Relaxed structures from a DFT study of these cases:
- (cyclopentadienyl)tris(dimethylamido)hafnium adsorbed on a full inhibitor layer of HCOOH (bound by HCOOH → CHO2* + ½ H2; 6.7 per nm²) on bare Cu(111)
- the reaction HfCp(NMe2)3 → C11H22HfN3* + H* (by C-H scission; HfCp(NMe2)3 = (cyclopentadienyl)tris(dimethylamido)hafnium) at a full inhibitor layer of HCOOH (bound by HCOOH → CHO2* + ½ H2; 6.7 per nm²) on bare Cu(111)
- the reaction [CHO2]* + HfCp(NMe2)3 → NMe2* + [CHO2]Hf(C5H5)(NMe2)2* (HfCp(NMe2)3 = (cyclopentadienyl)tris(dimethylamido)hafnium) at a full inhibitor layer of HCOOH (bound by HCOOH → CHO2* + ½ H2; 6.7 per nm²) on bare Cu(111)
- the reaction HfCp(NMe2)3 → Hf(C5H5)(NMe2)2* + NMe2* (HfCp(NMe2)3 = (cyclopentadienyl)tris(dimethylamido)hafnium) at a full inhibitor layer of HCOOH (bound by HCOOH → CHO2* + ½ H2; 6.7 per nm²) on bare Cu(111)
- (cyclopentadienyl)tris(dimethylamido)hafnium adsorbed on a full inhibitor layer of HCOOH (bound by HCOOH → CHO2* + ½ H2; 6.7 per nm²), less one molecule per cell, on bare Cu(111)
- the reaction HfCp(NMe2)3 → C11H22HfN3* + H* (by C-H scission; HfCp(NMe2)3 = (cyclopentadienyl)tris(dimethylamido)hafnium) at a full inhibitor layer of HCOOH (bound by HCOOH → CHO2* + ½ H2; 6.7 per nm²), less one molecule per cell, on bare Cu(111)
- the reaction [CHO2]* + HfCp(NMe2)3 → NMe2* + [CHO2]Hf(C5H5)(NMe2)2* (HfCp(NMe2)3 = (cyclopentadienyl)tris(dimethylamido)hafnium) at a full inhibitor layer of HCOOH (bound by HCOOH → CHO2* + ½ H2; 6.7 per nm²), less one molecule per cell, on bare Cu(111)
- the reaction HfCp(NMe2)3 → Hf(C5H5)(NMe2)2* + NMe2* (HfCp(NMe2)3 = (cyclopentadienyl)tris(dimethylamido)hafnium) at a full inhibitor layer of HCOOH (bound by HCOOH → CHO2* + ½ H2; 6.7 per nm²), less one molecule per cell, on bare Cu(111)

They can include metastable forms and reference structures, such as a clean host or a free molecule. Learned potentials proposed many of the starting structures, and made any amorphous part.

A slab (C10Cu108H10O20), relaxed in r2SCAN+rVV10 with the first 54 atoms held:
148
Lattice="13.0813 0 0 -6.5407 11.3288 0 0 0 22.5" pbc="T T F"
Cu 2.907 0 6
Cu 7.267 0 6
Cu 11.628 0 6
Cu 0.727 1.259 6
Cu 5.087 1.259 6
Cu 9.448 1.259 6
Cu -1.454 2.518 6
Cu 2.907 2.518 6
Cu 7.267 2.518 6
Cu 0.727 3.776 6
Cu 5.087 3.776 6
Cu 9.448 3.776 6
Cu -1.454 5.035 6
Cu 2.907 5.035 6
Cu 7.267 5.035 6
Cu -3.634 6.294 6
Cu 0.727 6.294 6
Cu 5.087 6.294 6
Cu -1.454 7.553 6
Cu 2.907 7.553 6
Cu 7.267 7.553 6
Cu -3.634 8.811 6
Cu 0.727 8.811 6
Cu 5.087 8.811 6
Cu -5.814 10.07 6
Cu -1.453 10.07 6
Cu 2.907 10.07 6
Cu 1.454 0 8.056
Cu 5.814 0 8.056
Cu 10.174 0 8.056
Cu -0.727 1.259 8.056
Cu 3.634 1.259 8.056
Cu 7.994 1.259 8.056
Cu 1.454 2.518 8.056
Cu 5.814 2.518 8.056
Cu 10.174 2.518 8.056
Cu -0.727 3.776 8.056
Cu 3.634 3.776 8.056
Cu 7.994 3.776 8.056
Cu -2.907 5.035 8.056
Cu 1.454 5.035 8.056
Cu 5.814 5.035 8.056
Cu -0.727 6.294 8.056
Cu 3.634 6.294 8.056
Cu 7.994 6.294 8.056
Cu -2.907 7.553 8.056
Cu 1.454 7.553 8.056
Cu 5.814 7.553 8.056
Cu -5.087 8.811 8.056
Cu -0.727 8.811 8.056
Cu 3.634 8.811 8.056
Cu -2.907 10.07 8.056
Cu 1.454 10.07 8.056
Cu 5.814 10.07 8.056
Cu 2.186 1.235 10.107
Cu 10.878 1.248 10.067
Cu -0.009 2.503 10.071
Cu 4.374 2.501 10.101
Cu 8.707 2.482 10.099
Cu 6.545 3.737 10.082
Cu 2.158 3.755 10.078
Cu 10.896 3.778 10.071
Cu -0.02 5.026 10.142
Cu 4.354 5.019 10.104
Cu 8.695 5.04 10.088
Cu 2.165 6.258 10.104
Cu 6.514 6.293 10.104
Cu 8.718 7.531 10.15
Cu 4.358 7.55 10.079
Cu 2.152 8.781 10.088
Cu 6.543 8.806 10.135
Cu 4.361 10.065 10.07
Cu 2.151 11.315 10.088
Cu 6.555 11.294 10.073
Cu 6.532 1.228 10.156
Cu -2.193 6.292 10.153
Cu -0.022 7.533 10.153
Cu -2.202 8.79 10.162
Cu -0.009 10.038 10.171
Cu -4.352 10.053 10.179
Cu -2.177 11.297 10.152
Cu 11.614 0.006 12.041
Cu 9.429 3.743 12.037
Cu 2.906 10.054 12.033
Cu 0.72 1.249 12.061
Cu 9.475 1.224 12.146
Cu 2.921 2.51 12.078
Cu 11.575 2.524 12.057
Cu 0.684 3.701 12.125
Cu 5.125 3.764 12.112
Cu 2.891 4.962 12.114
Cu 7.226 5.03 12.077
Cu 5.015 6.32 12.132
Cu 2.902 7.51 12.071
Cu 7.193 7.523 12.142
Cu 5.041 8.868 12.12
Cu 2.897 0.022 12.21
Cu 5.11 1.268 12.167
Cu 7.327 2.493 12.169
Cu -1.474 4.977 12.17
Cu 0.733 6.223 12.166
Cu 9.404 6.216 12.196
Cu -1.464 7.504 12.205
Cu -3.689 8.767 12.223
Cu 0.786 8.759 12.213
Cu -1.458 10.03 12.188
Cu 7.248 10.067 12.202
Cu 0.744 11.29 12.196
O 12.5 0.972 13.688
O 6.074 4.547 13.815
O 3.029 3.879 13.875
O 4.092 6.815 13.926
O 2.887 0.555 14.126
O 9.618 0.873 14.086
O 4.945 1.47 14.112
O 0.846 3.406 14.093
O -1.711 4.671 14.099
O 9.326 5.612 14.115
O 1.071 6.233 14.109
O 7.127 7.482 14.096
O 1.363 8.463 14.125
O 4.605 8.994 14.083
O -1.478 9.89 14.129
O 1.014 11.3 14.13
O 7.517 2.87 14.158
O -1.432 7.642 14.169
O -4.005 8.597 14.163
O 7.001 10.395 14.198
C 12.947 0.101 14.517
C 1.974 3.647 14.551
C 6.776 3.784 14.557
C 4.344 7.876 14.571
C 8.603 0.396 14.662
C 3.918 1.027 14.675
C -2.751 5.08 14.661
C 1.279 7.331 14.669
C 8.088 8.035 14.687
C -1.488 8.777 14.703
H 12.774 0.318 15.579
H 2.095 3.641 15.645
H 6.714 3.974 15.637
H 4.305 7.799 15.668
H 8.65 0.341 15.76
H 3.904 1.075 15.775
H -2.803 4.947 15.753
H 1.414 7.305 15.763
H 8.055 8.026 15.787
H -1.536 8.799 15.803

A slab (C21Cu108H33HfN3O20), relaxed in r2SCAN+rVV10 with the first 54 atoms held:
186
Lattice="13.0813 0 0 -6.5407 11.3288 0 0 0 30" pbc="T T F"
Cu 2.907 0 6
Cu 7.267 0 6
Cu 11.628 0 6
Cu 0.727 1.259 6
Cu 5.087 1.259 6
Cu 9.448 1.259 6
Cu -1.454 2.518 6
Cu 2.907 2.518 6
Cu 7.267 2.518 6
Cu 0.727 3.776 6
Cu 5.087 3.776 6
Cu 9.448 3.776 6
Cu -1.454 5.035 6
Cu 2.907 5.035 6
Cu 7.267 5.035 6
Cu -3.634 6.294 6
Cu 0.727 6.294 6
Cu 5.087 6.294 6
Cu -1.454 7.553 6
Cu 2.907 7.553 6
Cu 7.267 7.553 6
Cu -3.634 8.811 6
Cu 0.727 8.811 6
Cu 5.087 8.811 6
Cu -5.814 10.07 6
Cu -1.453 10.07 6
Cu 2.907 10.07 6
Cu 1.454 0 8.056
Cu 5.814 0 8.056
Cu 10.174 0 8.056
Cu -0.727 1.259 8.056
Cu 3.634 1.259 8.056
Cu 7.994 1.259 8.056
Cu 1.454 2.518 8.056
Cu 5.814 2.518 8.056
Cu 10.174 2.518 8.056
Cu -0.727 3.776 8.056
Cu 3.634 3.776 8.056
Cu 7.994 3.776 8.056
Cu -2.907 5.035 8.056
Cu 1.454 5.035 8.056
Cu 5.814 5.035 8.056
Cu -0.727 6.294 8.056
Cu 3.634 6.294 8.056
Cu 7.994 6.294 8.056
Cu -2.907 7.553 8.056
Cu 1.454 7.553 8.056
Cu 5.814 7.553 8.056
Cu -5.087 8.811 8.056
Cu -0.727 8.811 8.056
Cu 3.634 8.811 8.056
Cu -2.907 10.07 8.056
Cu 1.454 10.07 8.056
Cu 5.814 10.07 8.056
Cu 4.355 0 10.095
Cu 10.881 1.226 10.101
Cu 2.151 1.257 10.058
Cu 6.521 1.259 10.064
Cu -0.049 2.518 10.092
Cu 4.37 2.52 10.132
Cu 8.742 2.528 10.079
Cu 2.17 3.757 10.123
Cu 6.538 3.79 10.088
Cu 10.871 3.755 10.069
Cu -0.003 5.02 10.113
Cu 8.722 5.008 10.11
Cu -2.188 6.29 10.08
Cu 0.006 7.536 10.146
Cu 8.713 7.529 10.128
Cu -2.179 8.786 10.076
Cu 6.519 8.779 10.14
Cu -0.009 10.038 10.09
Cu -4.37 10.062 10.083
Cu 2.199 11.296 10.078
Cu 6.511 11.285 10.094
Cu 4.351 5.024 10.177
Cu 2.183 6.258 10.152
Cu 6.541 6.287 10.165
Cu 4.341 7.524 10.159
Cu 2.177 8.782 10.162
Cu 4.346 10.04 10.173
Cu 7.265 -0.001 12.028
Cu 0.662 1.251 12.029
Cu 7.316 2.516 12.028
Cu -1.483 4.984 12.024
Cu 2.857 0.037 12.067
Cu 9.374 1.267 12.124
Cu 2.916 2.455 12.104
Cu 11.494 2.517 12.086
Cu 0.659 3.7 12.137
Cu 7.342 4.992 12.123
Cu 9.451 6.266 12.123
Cu -1.477 7.51 12.145
Cu -3.613 8.825 12.076
Cu -5.812 10.083 12.116
Cu -1.472 10.07 12.088
Cu 11.603 0.007 12.184
Cu 5.176 1.218 12.172
Cu 5.145 3.725 12.19
Cu 2.901 4.921 12.225
Cu 0.68 6.24 12.154
Cu 5.104 6.272 12.203
Cu 2.853 7.49 12.208
Cu 7.336 7.544 12.218
Cu 0.675 8.837 12.188
Cu 5.075 8.794 12.189
Cu 2.876 10.08 12.208
O -2.659 5.076 13.631
O -2.578 9.646 13.834
O 2.769 1.222 13.859
Cu 7.736 1.283 13.981
O 11.068 2.424 14.014
O 7.5 4.75 14.046
O -5.47 10.11 14.044
O 11.86 0.327 14.123
O 0.747 3.355 14.091
O 5.529 3.658 14.124
O 2.779 4.322 14.15
O 0.628 6.227 14.124
O 7.868 7.873 14.146
O 5.062 8.677 14.139
O 0.557 9.284 14.142
O 4.971 0.953 14.155
O 5.198 6.433 14.154
O 2.594 7.303 14.171
O -1.748 7.598 14.177
O 2.629 10.167 14.165
C 3.806 1.045 14.573
C 11.557 1.43 14.62
C 6.519 4.23 14.636
C -2.136 8.708 14.57
C 7.754 9.027 14.646
C 1.796 3.744 14.665
C -2.13 4.903 14.746
C 1.609 6.748 14.703
C 5.093 7.558 14.7
C 1.578 9.758 14.711
H -1.061 4.683 14.807
H 3.638 0.968 15.659
H 11.726 1.553 15.701
H 6.543 4.264 15.735
H -2.116 8.918 15.65
H 7.789 9.088 15.745
N 7.774 1.195 15.816
H 1.85 3.56 15.752
O -2.775 4.987 15.842
H 1.603 6.714 15.805
H 5.046 7.562 15.801
H 1.545 9.805 15.809
H 9.69 0.362 15.906
H 7.649 6.392 16.1
H 5.87 1.983 16.164
C 8.994 0.928 16.524
H -1.01 7.239 16.585
C 6.779 1.722 16.702
H 9.481 1.862 16.856
C 7.93 6.489 17.142
H -3.789 8.253 17.09
H 7.143 2.617 17.244
H 8.796 0.337 17.437
H 6.526 0.981 17.485
H 0.406 7.242 17.629
C -0.692 7.267 17.631
C -4.27 7.471 17.66
Hf -3.015 5.359 17.811
H -1.092 3.422 17.958
H 6.935 4.766 18.139
H -0.987 8.237 18.068
H 11.138 1.89 18.2
C 7.582 5.628 18.207
N -1.221 6.133 18.37
C 11.315 2.883 18.632
N 10.065 3.612 18.828
C -4.088 7.229 19.044
H 8.988 1.873 19.323
C 8.242 6.083 19.38
H -1.235 2.745 19.585
H 0.462 5.894 19.618
C 9.184 2.881 19.71
C -0.626 6.03 19.685
H -3.466 7.805 19.714
H 8.225 3.387 19.812
H -1.043 5.182 20.232
H -0.801 6.937 20.286
H 8.179 5.636 20.36
H 9.626 2.767 20.712

A slab (C21Cu108H33HfN3O20), relaxed in r2SCAN+rVV10 with the first 54 atoms held:
186
Lattice="13.0813 0 0 -6.5407 11.3288 0 0 0 30" pbc="T T F"
Cu 2.907 0 6
Cu 7.267 0 6
Cu 11.628 0 6
Cu 0.727 1.259 6
Cu 5.087 1.259 6
Cu 9.448 1.259 6
Cu -1.454 2.518 6
Cu 2.907 2.518 6
Cu 7.267 2.518 6
Cu 0.727 3.776 6
Cu 5.087 3.776 6
Cu 9.448 3.776 6
Cu -1.454 5.035 6
Cu 2.907 5.035 6
Cu 7.267 5.035 6
Cu -3.634 6.294 6
Cu 0.727 6.294 6
Cu 5.087 6.294 6
Cu -1.454 7.553 6
Cu 2.907 7.553 6
Cu 7.267 7.553 6
Cu -3.634 8.811 6
Cu 0.727 8.811 6
Cu 5.087 8.811 6
Cu -5.814 10.07 6
Cu -1.453 10.07 6
Cu 2.907 10.07 6
Cu 1.454 0 8.056
Cu 5.814 0 8.056
Cu 10.174 0 8.056
Cu -0.727 1.259 8.056
Cu 3.634 1.259 8.056
Cu 7.994 1.259 8.056
Cu 1.454 2.518 8.056
Cu 5.814 2.518 8.056
Cu 10.174 2.518 8.056
Cu -0.727 3.776 8.056
Cu 3.634 3.776 8.056
Cu 7.994 3.776 8.056
Cu -2.907 5.035 8.056
Cu 1.454 5.035 8.056
Cu 5.814 5.035 8.056
Cu -0.727 6.294 8.056
Cu 3.634 6.294 8.056
Cu 7.994 6.294 8.056
Cu -2.907 7.553 8.056
Cu 1.454 7.553 8.056
Cu 5.814 7.553 8.056
Cu -5.087 8.811 8.056
Cu -0.727 8.811 8.056
Cu 3.634 8.811 8.056
Cu -2.907 10.07 8.056
Cu 1.454 10.07 8.056
Cu 5.814 10.07 8.056
Cu 8.732 0.006 10.096
Cu 10.886 1.224 10.089
Cu 6.523 1.262 10.085
Cu -0.025 2.479 10.101
Cu 4.335 2.51 10.139
Cu 8.728 2.525 10.11
Cu 2.17 3.762 10.101
Cu 6.531 3.754 10.086
Cu 10.875 3.751 10.088
Cu -0.051 5.018 10.095
Cu 4.346 5.006 10.077
Cu 8.742 5.004 10.081
Cu -2.183 6.294 10.102
Cu 2.143 6.282 10.088
Cu 6.568 6.265 10.089
Cu -0.012 7.53 10.131
Cu 4.34 7.535 10.083
Cu 8.695 7.564 10.123
Cu -2.197 8.799 10.148
Cu 2.18 8.815 10.092
Cu 6.53 8.795 10.143
Cu -0.002 10.048 10.111
Cu 4.358 10.041 10.124
Cu -6.526 11.307 10.144
Cu -2.187 11.298 10.141
Cu 2.178 1.24 10.161
Cu -4.358 10.068 10.156
Cu 5.1 6.259 12.014
Cu 9.423 6.293 12.049
Cu 7.282 0.042 12.086
Cu 5.114 1.267 12.107
Cu 7.29 2.499 12.118
Cu 11.573 2.493 12.071
Cu 0.658 3.757 12.051
Cu 5.103 3.798 12.149
Cu -1.594 4.963 12.116
Cu 7.365 4.965 12.06
Cu 2.923 5.062 12.093
Cu 0.657 6.185 12.144
Cu 2.877 7.527 12.096
Cu 0.759 8.768 12.117
Cu 2.865 10.124 12.134
Cu 5.085 11.269 12.107
Cu 2.931 0 12.221
Cu 0.707 1.273 12.194
Cu 9.406 1.307 12.158
Cu 2.88 2.568 12.187
Cu -1.463 7.497 12.185
Cu 7.233 7.466 12.193
Cu -3.646 8.771 12.191
Cu 5.03 8.753 12.159
Cu -1.389 10.03 12.171
Cu 7.261 10.039 12.178
O 10.484 2.01 13.801
O 7.583 4.144 13.875
O 1.626 8.188 13.931
O -2.235 4.949 14.015
O 3.012 5.668 14.009
O 11.543 0.047 14.065
O 5.043 1.272 14.08
O 0.596 1.806 14.13
O 5.345 4.103 14.112
O 0.78 5.431 14.058
O 6.649 7.015 14.095
O 4.796 8.289 14.089
O -0.971 9.845 14.132
O 7.337 9.909 14.125
O 2.604 10.188 14.131
O 2.598 2.827 14.157
O -1.256 7.611 14.16
O -3.863 8.677 14.15
O 3.157 0.106 14.258
Cu 6.976 1.21 14.292
C 11.01 1.069 14.504
H -0.814 3.602 14.545
C 6.506 4.15 14.557
C 1.914 5.563 14.598
C 5.645 7.55 14.638
C 2.194 9.11 14.591
C 4.163 0.63 14.745
C 1.56 2.382 14.694
C -1.061 8.721 14.695
C -4.816 9.295 14.692
C -1.592 4.304 14.848
H 10.981 1.212 15.592
H 8.802 3.139 15.69
H 6.624 4.192 15.651
H 1.936 5.574 15.699
H 8.446 5.774 15.674
H 5.498 7.337 15.709
H 2.316 8.931 15.671
H 4.324 0.582 15.832
H 1.47 2.519 15.786
H -0.943 8.732 15.792
H -4.842 9.279 15.793
N 7.892 1.266 15.875
O -1.774 4.381 16.118
H -2.943 7.741 16.087
H 0.758 10.644 16.344
C 8.636 2.357 16.429
C 8.694 6.171 16.648
H -0.238 6.794 16.617
C 7.923 0.12 16.738
H 9.616 2.038 16.824
C -3.47 7.226 16.875
H 2.404 11.053 16.879
H 8.106 2.79 17.298
H 1.188 6.656 17.643
H 7.546 0.382 17.743
C 0.112 6.886 17.653
Hf -2.369 5.258 17.839
C 8.22 5.734 17.902
H 0.01 7.94 17.961
H 7.524 4.926 18.073
C -3.389 7.454 18.271
H -0.852 3.145 18.411
N -0.602 5.98 18.53
H 11.096 1.821 18.724
H -2.772 8.191 18.763
C 8.843 6.518 18.91
C 11.436 2.802 19.085
N 10.337 3.761 19.139
H 8.882 2.333 19.668
H 0.983 5.711 19.891
C -0.078 5.996 19.875
C 9.293 3.293 20.015
H 8.696 6.421 19.975
H -1.191 2.661 20.075
H 8.476 4.011 20.067
H -0.15 6.996 20.333
H -0.629 5.297 20.506
H 9.671 3.133 21.034

A slab (C10Cu108H10O20), relaxed in r2SCAN+rVV10 with the first 54 atoms held:
148
Lattice="13.0813 0 0 -6.5407 11.3288 0 0 0 22.5" pbc="T T F"
Cu 2.907 0 6
Cu 7.267 0 6
Cu 11.628 0 6
Cu 0.727 1.259 6
Cu 5.087 1.259 6
Cu 9.448 1.259 6
Cu -1.454 2.518 6
Cu 2.907 2.518 6
Cu 7.267 2.518 6
Cu 0.727 3.776 6
Cu 5.087 3.776 6
Cu 9.448 3.776 6
Cu -1.454 5.035 6
Cu 2.907 5.035 6
Cu 7.267 5.035 6
Cu -3.634 6.294 6
Cu 0.727 6.294 6
Cu 5.087 6.294 6
Cu -1.454 7.553 6
Cu 2.907 7.553 6
Cu 7.267 7.553 6
Cu -3.634 8.811 6
Cu 0.727 8.811 6
Cu 5.087 8.811 6
Cu -5.814 10.07 6
Cu -1.453 10.07 6
Cu 2.907 10.07 6
Cu 1.454 0 8.056
Cu 5.814 0 8.056
Cu 10.174 0 8.056
Cu -0.727 1.259 8.056
Cu 3.634 1.259 8.056
Cu 7.994 1.259 8.056
Cu 1.454 2.518 8.056
Cu 5.814 2.518 8.056
Cu 10.174 2.518 8.056
Cu -0.727 3.776 8.056
Cu 3.634 3.776 8.056
Cu 7.994 3.776 8.056
Cu -2.907 5.035 8.056
Cu 1.454 5.035 8.056
Cu 5.814 5.035 8.056
Cu -0.727 6.294 8.056
Cu 3.634 6.294 8.056
Cu 7.994 6.294 8.056
Cu -2.907 7.553 8.056
Cu 1.454 7.553 8.056
Cu 5.814 7.553 8.056
Cu -5.087 8.811 8.056
Cu -0.727 8.811 8.056
Cu 3.634 8.811 8.056
Cu -2.907 10.07 8.056
Cu 1.454 10.07 8.056
Cu 5.814 10.07 8.056
Cu 8.728 0.01 10.055
Cu 10.894 1.236 10.09
Cu 6.509 1.27 10.095
Cu -0.035 2.485 10.099
Cu 8.716 2.533 10.112
Cu 6.525 3.748 10.089
Cu 2.181 3.763 10.091
Cu 10.875 3.757 10.084
Cu -0.036 5.035 10.099
Cu 4.363 5.011 10.099
Cu 8.741 5.015 10.07
Cu -2.188 6.299 10.098
Cu 2.152 6.276 10.086
Cu 6.568 6.255 10.087
Cu 4.357 7.523 10.091
Cu 8.711 7.544 10.138
Cu -2.206 8.801 10.147
Cu 2.166 8.781 10.09
Cu 6.536 8.797 10.125
Cu -0.026 10.028 10.097
Cu 4.378 10.047 10.093
Cu 2.165 1.244 10.16
Cu 4.331 2.495 10.159
Cu -0.001 7.54 10.154
Cu -4.367 10.072 10.152
Cu -2.192 11.297 10.162
Cu 6.54 11.313 10.164
Cu 0.675 3.764 12.028
Cu 2.878 10.073 12.024
Cu 0.748 11.324 11.999
Cu 9.401 1.248 12.1
Cu 7.262 2.45 12.145
Cu 11.553 2.514 12.102
Cu 7.367 4.933 12.051
Cu -1.467 4.966 12.103
Cu 2.924 5.051 12.09
Cu 5.151 6.239 12.071
Cu 9.403 6.288 12.114
Cu -1.442 7.521 12.143
Cu 2.898 7.513 12.103
Cu 7.239 7.492 12.142
Cu 5.008 8.788 12.136
Cu 2.897 0.014 12.217
Cu 5.096 1.231 12.179
Cu 0.666 1.273 12.194
Cu 2.858 2.563 12.195
Cu 5.074 3.758 12.164
Cu 0.698 6.226 12.172
Cu -3.671 8.79 12.178
Cu 0.775 8.821 12.193
Cu -1.414 10.025 12.214
Cu 7.223 10.05 12.187
Cu 5.032 11.278 12.161
O -2.876 5.114 13.43
O 7.55 3.711 13.725
O 10.354 2.096 13.754
O 3.089 5.979 13.913
O 6.26 6.826 13.876
O 11.264 0.079 14.139
O 0.476 1.884 14.094
O 2.45 2.967 14.132
O 5.363 4.003 14.142
O 0.865 5.808 14.146
O -1.353 7.5 14.093
O 4.741 8.46 14.102
O -3.941 8.64 14.119
O 1.667 8.85 14.066
O 7.253 9.862 14.136
O 3.027 0.206 14.233
O 5.034 1.2 14.235
O -1.266 9.735 14.232
Cu 6.706 0.29 14.294
C 10.781 1.158 14.517
C 6.552 3.952 14.496
C 2.026 5.891 14.596
C 5.469 7.559 14.555
C 1.394 2.532 14.657
C -2.947 5.109 14.748
C -1.306 8.571 14.726
C -4.895 9.23 14.685
C 4.015 0.666 14.81
C 2.082 9.691 14.903
O 1.685 10.881 15.061
H -2.093 4.58 15.205
O 9.241 5.6 15.392
H 6.806 4.13 15.549
H 10.691 1.341 15.596
H 5.439 7.36 15.636
H 2.893 9.373 15.572
H 1.252 2.746 15.728
H 2.15 5.886 15.69
H -1.292 8.5 15.824
H -4.918 9.173 15.784
H 4.04 0.654 15.909

A slab (C21Cu108H33HfN3O20, net moment 0.7 μB), relaxed in r2SCAN+rVV10 with the first 54 atoms held:
186
Lattice="13.0813 0 0 -6.5407 11.3288 0 0 0 30" pbc="T T F"
Cu 2.907 0 6
Cu 7.267 0 6
Cu 11.628 0 6
Cu 0.727 1.259 6
Cu 5.087 1.259 6
Cu 9.448 1.259 6
Cu -1.454 2.518 6
Cu 2.907 2.518 6
Cu 7.267 2.518 6
Cu 0.727 3.776 6
Cu 5.087 3.776 6
Cu 9.448 3.776 6
Cu -1.454 5.035 6
Cu 2.907 5.035 6
Cu 7.267 5.035 6
Cu -3.634 6.294 6
Cu 0.727 6.294 6
Cu 5.087 6.294 6
Cu -1.454 7.553 6
Cu 2.907 7.553 6
Cu 7.267 7.553 6
Cu -3.634 8.811 6
Cu 0.727 8.811 6
Cu 5.087 8.811 6
Cu -5.814 10.07 6
Cu -1.453 10.07 6
Cu 2.907 10.07 6
Cu 1.454 0 8.056
Cu 5.814 0 8.056
Cu 10.174 0 8.056
Cu -0.727 1.259 8.056
Cu 3.634 1.259 8.056
Cu 7.994 1.259 8.056
Cu 1.454 2.518 8.056
Cu 5.814 2.518 8.056
Cu 10.174 2.518 8.056
Cu -0.727 3.776 8.056
Cu 3.634 3.776 8.056
Cu 7.994 3.776 8.056
Cu -2.907 5.035 8.056
Cu 1.454 5.035 8.056
Cu 5.814 5.035 8.056
Cu -0.727 6.294 8.056
Cu 3.634 6.294 8.056
Cu 7.994 6.294 8.056
Cu -2.907 7.553 8.056
Cu 1.454 7.553 8.056
Cu 5.814 7.553 8.056
Cu -5.087 8.811 8.056
Cu -0.727 8.811 8.056
Cu 3.634 8.811 8.056
Cu -2.907 10.07 8.056
Cu 1.454 10.07 8.056
Cu 5.814 10.07 8.056
Cu 8.738 0.005 10.087
Cu 10.883 1.224 10.095
Cu 6.509 1.255 10.066
Cu -0.025 2.479 10.101
Cu 8.736 2.524 10.096
Cu 2.172 3.762 10.101
Cu 6.531 3.765 10.077
Cu 10.876 3.752 10.088
Cu -0.049 5.017 10.095
Cu 4.347 5.007 10.079
Cu 8.741 5.002 10.087
Cu -2.185 6.294 10.102
Cu 2.144 6.282 10.09
Cu 6.571 6.267 10.096
Cu -0.013 7.526 10.131
Cu 4.342 7.534 10.085
Cu 8.694 7.564 10.125
Cu -2.2 8.798 10.148
Cu 2.181 8.815 10.095
Cu 6.531 8.796 10.145
Cu -0.008 10.038 10.1
Cu 4.359 10.044 10.125
Cu -6.527 11.309 10.146
Cu 2.178 1.24 10.165
Cu 4.338 2.511 10.151
Cu -4.357 10.071 10.159
Cu -2.188 11.301 10.152
Cu 7.278 0.024 12.04
Cu 7.28 2.495 12.047
Cu 0.658 3.755 12.049
Cu 5.104 6.261 12.02
Cu 5.127 1.269 12.14
Cu 11.565 2.494 12.072
Cu -1.591 4.964 12.114
Cu 7.378 4.952 12.079
Cu 2.926 5.061 12.093
Cu 0.659 6.183 12.146
Cu 9.423 6.297 12.052
Cu 2.879 7.529 12.102
Cu 0.759 8.765 12.115
Cu 2.864 10.13 12.138
Cu 5.08 11.276 12.114
Cu 2.94 0.009 12.231
Cu 0.708 1.277 12.196
Cu 9.383 1.318 12.182
Cu 2.888 2.57 12.192
Cu 5.119 3.801 12.157
Cu -1.462 7.498 12.183
Cu 7.231 7.47 12.201
Cu -3.647 8.775 12.193
Cu 5.028 8.761 12.155
Cu -1.389 10.029 12.175
Cu 7.262 10.047 12.179
O 10.491 2.025 13.819
O 7.586 4.304 13.95
O 1.626 8.2 13.935
O -2.238 4.954 14.012
O 3.015 5.684 14.006
O 11.54 0.057 14.076
Cu 7.08 1.241 14.145
O 5.061 1.291 14.13
O 0.597 1.816 14.132
O 5.347 4.128 14.109
O 0.783 5.446 14.066
O 6.637 7.065 14.108
O 4.777 8.328 14.087
O -0.961 9.838 14.136
O 7.344 9.933 14.127
O 2.585 10.209 14.143
O 2.599 2.838 14.159
O -1.263 7.607 14.161
O -3.865 8.686 14.153
O 3.175 0.112 14.26
C 11.015 1.081 14.516
H -0.808 3.623 14.556
C 6.493 4.237 14.587
C 1.919 5.577 14.6
C 5.632 7.603 14.645
C 2.175 9.129 14.6
C 1.562 2.391 14.696
C -1.061 8.715 14.696
C -4.811 9.315 14.694
C 4.174 0.642 14.765
C -1.6 4.312 14.849
H 10.99 1.224 15.606
H 8.816 3.126 15.688
H 6.567 4.269 15.687
H 1.948 5.589 15.701
H 8.431 5.808 15.667
H 5.49 7.406 15.72
H 2.277 8.955 15.683
N 7.864 1.272 15.815
H 1.472 2.528 15.788
H -0.943 8.722 15.794
H -4.832 9.308 15.796
H 4.306 0.582 15.856
O -1.804 4.381 16.119
H -2.944 7.76 16.101
H 0.57 10.703 16.257
C 8.578 2.356 16.421
C 8.679 6.199 16.645
H -0.249 6.772 16.632
C 7.734 0.151 16.702
H 9.51 2.014 16.897
C -3.477 7.244 16.884
H 2.177 11.044 16.944
H 7.982 2.803 17.235
H 7.28 0.46 17.659
H 1.173 6.615 17.66
C 0.1 6.857 17.668
Hf -2.397 5.261 17.836
C 8.198 5.757 17.895
H 0.008 7.912 17.978
H 7.492 4.956 18.059
C -3.4 7.461 18.282
H -0.892 3.132 18.411
N -0.627 5.959 18.543
H 11.049 1.811 18.713
H -2.778 8.19 18.782
C 8.823 6.528 18.911
C 11.387 2.792 19.077
N 10.291 3.753 19.12
H 8.823 2.328 19.63
H 0.947 5.678 19.916
C -0.113 5.973 19.891
C 9.236 3.286 19.984
H 8.422 4.008 20.031
H 8.67 6.426 19.975
H -1.25 2.647 20.072
H -0.179 6.974 20.347
H -0.674 5.28 20.52
H 9.603 3.118 21.006
